Relaxed structures: Rb2K2HgP2

In Rb2K2HgP2, one P atom in 8 was replaced by S, As or Sb. All runs used one cell of 28 atoms, in which the atoms and the lattice relaxed.

Rb2K2HgP2 (R-3m), relaxed in r2SCAN+D3(BJ):
{"group": "R-3m", "cell": {"a": 5.675, "c": 27.901}, "sites": [["Hg", "3a", 0, 0, 0], ["K", "6c", 0, 0, 0.3865], ["P", "6c", 0, 0, 0.0855], ["Rb", "6c", 0, 0, 0.2065]]}

S substituting for P in Rb2K2HgP2 (R-3m), 1 in 8, spin-polarized, relaxed in r2SCAN:
{"group": "R3m", "cell": {"a": 11.448, "c": 28.046}, "sites": [["Hg", "3a", 0, 0, 0.0005], ["Hg", "9b", 0.0002, 0.5001, 0.9997], ["K", "3a", 0, 0, 0.3867], ["K", "3a", 0, 0, 0.6129], ["K", "9b", 0.0031, 0.5016, 0.3867], ["K", "9b", 0.1693, 0.3386, 0.9448], ["P", "3a", 0, 0, 0.9172], ["P", "9b", 0.0009, 0.5004, 0.9141], ["P", "9b", 0.1674, 0.3348, 0.4187], ["Rb", "3a", 0, 0, 0.2075], ["Rb", "3a", 0, 0, 0.7944], ["Rb", "9b", 0.0019, 0.5009, 0.2073], ["Rb", "9b", 0.1669, 0.3338, 0.1264], ["S", "3a", 0, 0, 0.0873]]}

S substituting for P in Rb2K2HgP2 (R-3m), 1 in 8, spin-polarized, relaxed in PBEsol:
{"group": "R3m", "cell": {"a": 11.344, "c": 27.694}, "sites": [["Hg", "3a", 0, 0, 0.0006], ["Hg", "9b", 0.0002, 0.5001, 0.9997], ["K", "3a", 0, 0, 0.3873], ["K", "3a", 0, 0, 0.6121], ["K", "9b", 0.004, 0.502, 0.3872], ["K", "9b", 0.1692, 0.3383, 0.9443], ["P", "3a", 0, 0, 0.9165], ["P", "9b", 0.0009, 0.5004, 0.9134], ["P", "9b", 0.1674, 0.3348, 0.4195], ["Rb", "3a", 0, 0, 0.2079], ["Rb", "3a", 0, 0, 0.7941], ["Rb", "9b", 0.0019, 0.501, 0.2077], ["Rb", "9b", 0.1671, 0.3342, 0.1261], ["S", "3a", 0, 0, 0.0878]]}

S substituting for P in Rb2K2HgP2 (R-3m), 1 in 8, spin-polarized, relaxed in r2SCAN+D3(BJ):
{"group": "R3m", "cell": {"a": 11.333, "c": 27.872}, "sites": [["Hg", "3a", 0, 0, 0.0005], ["Hg", "9b", 0.0002, 0.5001, 0.9997], ["K", "3a", 0, 0, 0.3865], ["K", "3a", 0, 0, 0.6132], ["K", "9b", 0.0022, 0.5011, 0.3866], ["K", "9b", 0.1692, 0.3383, 0.9449], ["P", "3a", 0, 0, 0.9169], ["P", "9b", 0.0008, 0.5004, 0.9138], ["P", "9b", 0.1674, 0.3348, 0.4191], ["Rb", "3a", 0, 0, 0.2073], ["Rb", "3a", 0, 0, 0.7946], ["Rb", "9b", 0.0017, 0.5009, 0.2072], ["Rb", "9b", 0.1668, 0.3336, 0.1265], ["S", "3a", 0, 0, 0.0877]]}

As substituting for P in Rb2K2HgP2 (R-3m), 1 in 8, relaxed in r2SCAN:
{"group": "R3m", "cell": {"a": 11.494, "c": 28.167}, "sites": [["As", "3a", 0, 0, 0.086], ["Hg", "3a", 0, 0, 0.9978], ["Hg", "9b", 0.0001, 0.5001, 0.0002], ["K", "3a", 0, 0, 0.3861], ["K", "3a", 0, 0, 0.6133], ["K", "9b", 0.0003, 0.5002, 0.6132], ["K", "9b", 0.0022, 0.5011, 0.3866], ["P", "3a", 0, 0, 0.913], ["P", "9b", 0.0004, 0.5002, 0.0851], ["P", "9b", 0.1669, 0.3338, 0.2486], ["Rb", "3a", 0, 0, 0.2083], ["Rb", "3a", 0, 0, 0.7927], ["Rb", "9b", 0.1667, 0.3334, 0.5399], ["Rb", "9b", 0.1686, 0.3372, 0.1273]]}

As substituting for P in Rb2K2HgP2 (R-3m), 1 in 8, relaxed in PBEsol:
{"group": "R3m", "cell": {"a": 11.387, "c": 27.824}, "sites": [["As", "3a", 0, 0, 0.0867], ["Hg", "3a", 0, 0, 0.9977], ["Hg", "9b", 0.0001, 0.5, 0.0002], ["K", "3a", 0, 0, 0.3869], ["K", "3a", 0, 0, 0.6124], ["K", "9b", 0.0003, 0.5002, 0.6124], ["K", "9b", 0.0023, 0.5011, 0.3874], ["P", "3a", 0, 0, 0.9123], ["P", "9b", 0.0003, 0.5002, 0.0858], ["P", "9b", 0.1669, 0.3337, 0.2479], ["Rb", "3a", 0, 0, 0.2088], ["Rb", "3a", 0, 0, 0.7924], ["Rb", "9b", 0.1667, 0.3335, 0.5402], ["Rb", "9b", 0.1687, 0.3373, 0.127]]}

As substituting for P in Rb2K2HgP2 (R-3m), 1 in 8, relaxed in r2SCAN+D3(BJ):
{"group": "R3m", "cell": {"a": 11.375, "c": 27.993}, "sites": [["As", "3a", 0, 0, 0.0864], ["Hg", "3a", 0, 0, 0.9978], ["Hg", "9b", 0.0002, 0.5001, 0.0002], ["K", "3a", 0, 0, 0.3859], ["K", "3a", 0, 0, 0.6135], ["K", "9b", 0.0003, 0.5002, 0.6134], ["K", "9b", 0.0022, 0.5011, 0.3864], ["P", "3a", 0, 0, 0.9128], ["P", "9b", 0.0004, 0.5002, 0.0854], ["P", "9b", 0.1669, 0.3338, 0.2483], ["Rb", "3a", 0, 0, 0.2082], ["Rb", "3a", 0, 0, 0.7929], ["Rb", "9b", 0.1667, 0.3333, 0.5396], ["Rb", "9b", 0.1686, 0.3373, 0.1276]]}

Sb substituting for P in Rb2K2HgP2 (R-3m), 1 in 8, relaxed in r2SCAN:
{"group": "R3m", "cell": {"a": 11.568, "c": 28.398}, "sites": [["Hg", "3a", 0, 0, 0.9925], ["Hg", "9b", 0.0005, 0.5002, 0.0007], ["K", "3a", 0, 0, 0.3849], ["K", "3a", 0, 0, 0.6131], ["K", "9b", 0.001, 0.5005, 0.6135], ["K", "9b", 0.0099, 0.5049, 0.3861], ["P", "3a", 0, 0, 0.9089], ["P", "9b", 0.0012, 0.5006, 0.0849], ["P", "9b", 0.1674, 0.3348, 0.2497], ["Rb", "3a", 0, 0, 0.2126], ["Rb", "3a", 0, 0, 0.7913], ["Rb", "9b", 0.167, 0.334, 0.5397], ["Rb", "9b", 0.1731, 0.3463, 0.1289], ["Sb", "3a", 0, 0, 0.086]]}

Sb substituting for P in Rb2K2HgP2 (R-3m), 1 in 8, relaxed in PBEsol:
{"group": "R3m", "cell": {"a": 11.456, "c": 28.051}, "sites": [["Hg", "3a", 0, 0, 0.9927], ["Hg", "9b", 0.0004, 0.5002, 0.0006], ["K", "3a", 0, 0, 0.3856], ["K", "3a", 0, 0, 0.6122], ["K", "9b", 0.0009, 0.5004, 0.6126], ["K", "9b", 0.0094, 0.5047, 0.387], ["P", "3a", 0, 0, 0.9083], ["P", "9b", 0.0011, 0.5006, 0.0856], ["P", "9b", 0.1673, 0.3346, 0.249], ["Rb", "3a", 0, 0, 0.2129], ["Rb", "3a", 0, 0, 0.7911], ["Rb", "9b", 0.1671, 0.3342, 0.5401], ["Rb", "9b", 0.1731, 0.3461, 0.1285], ["Sb", "3a", 0, 0, 0.0868]]}

Sb substituting for P in Rb2K2HgP2 (R-3m), 1 in 8, relaxed in r2SCAN+D3(BJ):
{"group": "R3m", "cell": {"a": 11.447, "c": 28.222}, "sites": [["Hg", "3a", 0, 0, 0.9928], ["Hg", "9b", 0.0006, 0.5003, 0.0006], ["K", "3a", 0, 0, 0.3847], ["K", "3a", 0, 0, 0.6134], ["K", "9b", 0.001, 0.5005, 0.6135], ["K", "9b", 0.0097, 0.5048, 0.3857], ["P", "3a", 0, 0, 0.9088], ["P", "9b", 0.0013, 0.5006, 0.0852], ["P", "9b", 0.1675, 0.335, 0.2494], ["Rb", "3a", 0, 0, 0.2125], ["Rb", "3a", 0, 0, 0.7914], ["Rb", "9b", 0.1669, 0.3338, 0.5395], ["Rb", "9b", 0.1733, 0.3467, 0.1292], ["Sb", "3a", 0, 0, 0.0866]]}
